Relaxed surfaces of Zn2TeO5 (Cmcm)

Miller indices refer to the conventional cell with roughly a = 3.8 Å, b = 10.3 Å, c = 10.1 Å. A slab's termination, or an adsorbate's site, needn't be the most stable one. Unless it was free, the lattice is the bulk crystal's, which may come from another functional.

A (010) slab (20 O, 4 Te and 8 Zn atoms), relaxed in r2SCAN:
32
Lattice="3.8012 0 0 0 10.0055 0 0 0 23.4461" pbc="T T F"
O 0 1.131 7.111
O 0 3.872 7.111
Zn 0 5.46 8.165
Zn 0 9.548 8.165
Te 0 2.501 8.347
O 1.901 6.099 8.427
O 1.901 8.909 8.427
O 1.901 2.501 8.875
O 0 7.504 9.452
O 0 1.049 9.764
O 0 3.953 9.764
Te 1.901 7.504 9.766
Zn 1.901 0.794 10.433
Zn 1.901 4.208 10.433
O 1.901 6.147 11.068
O 1.901 8.862 11.068
O 1.901 1.144 12.379
O 1.901 3.859 12.379
Zn 1.901 5.797 13.013
Zn 1.901 9.211 13.013
Te 1.901 2.501 13.68
O 0 6.052 13.682
O 0 8.956 13.682
O 0 2.501 13.994
O 1.901 7.504 14.572
O 1.901 1.096 15.019
O 1.901 3.907 15.019
Te 0 7.504 15.099
Zn 0 0.457 15.282
Zn 0 4.546 15.282
O 0 6.134 16.335
O 0 8.875 16.335

A (001) slab (20 O, 4 Te and 8 Zn atoms), relaxed in r2SCAN:
32
Lattice="3.8012 0 0 1.9006 5.1825 0 0 0 32.8842" pbc="T T F"
O 1.901 4.399 7.427
Zn 3.801 1.071 7.715
O 1.901 1.706 7.777
Te 1.901 3.293 8.905
O 3.801 2.896 8.977
O 1.901 4.73 10.145
O 1.901 2.147 10.513
Zn 3.801 1.465 10.852
Zn 1.901 3.832 12.025
O 3.801 3.206 12.482
O 3.801 0.571 12.616
Te 3.801 1.908 13.945
O 1.901 2.249 13.94
O 3.801 0.617 15.302
O 3.801 3.252 15.342
Zn 1.901 3.853 15.712
Zn 3.801 1.33 17.172
O 1.901 1.93 17.543
O 1.901 4.565 17.582
O 3.801 2.934 18.944
Te 1.901 3.274 18.939
O 1.901 4.612 20.268
O 1.901 1.976 20.402
Zn 3.801 1.351 20.86
Zn 1.901 3.718 22.032
O 3.801 3.035 22.371
O 3.801 0.453 22.739
O 1.901 2.286 23.907
Te 3.801 1.89 23.98
O 3.801 3.476 25.107
Zn 1.901 4.111 25.169
O 3.801 0.784 25.457

A (110) slab (30 O, 6 Te and 12 Zn atoms), relaxed in r2SCAN with the first 16 atoms held:
48
Lattice="5.52 0 0 0 10.0055 0 0 0 23.6126" pbc="T T F"
O 5.402 1.071 10.699
O 5.402 3.932 10.699
O 0.15 7.504 10.797
Te 1.121 2.501 11.153
Zn 1.631 5.696 11.34
Zn 1.631 9.312 11.34
O 2.349 1.158 11.603
O 2.349 3.845 11.603
O 3.456 6.161 12.009
O 3.456 8.847 12.009
Zn 4.173 0.693 12.272
Zn 4.173 4.309 12.272
Te 4.684 7.504 12.46
O 0.135 2.501 12.816
O 0.402 6.074 12.914
O 0.402 8.934 12.914
O 1.304 1.07 7.131
O 1.304 3.933 7.131
O 1.89 7.504 7.355
Te 2.428 2.501 7.635
O 3.749 1.148 7.884
O 3.749 3.855 7.884
Zn 2.927 5.751 7.883
Zn 2.927 9.257 7.883
O 4.853 6.178 8.274
O 4.853 8.83 8.274
Zn 0.027 0.663 8.671
Zn 0.027 4.34 8.671
Te 0.592 7.504 8.809
O 1.551 2.501 9.294
O 1.677 5.985 9.411
O 1.677 9.023 9.411
O 4.127 0.982 14.201
O 4.127 4.02 14.201
O 4.253 7.504 14.318
Te 5.212 2.501 14.804
Zn 0.257 5.665 14.942
Zn 0.257 9.343 14.942
O 0.951 1.175 15.338
O 0.951 3.828 15.338
Zn 2.877 0.749 15.73
Zn 2.877 4.254 15.73
O 2.056 6.151 15.729
O 2.056 8.857 15.729
Te 3.376 7.504 15.978
O 3.915 2.501 16.258
O 4.501 6.073 16.482
O 4.501 8.936 16.482
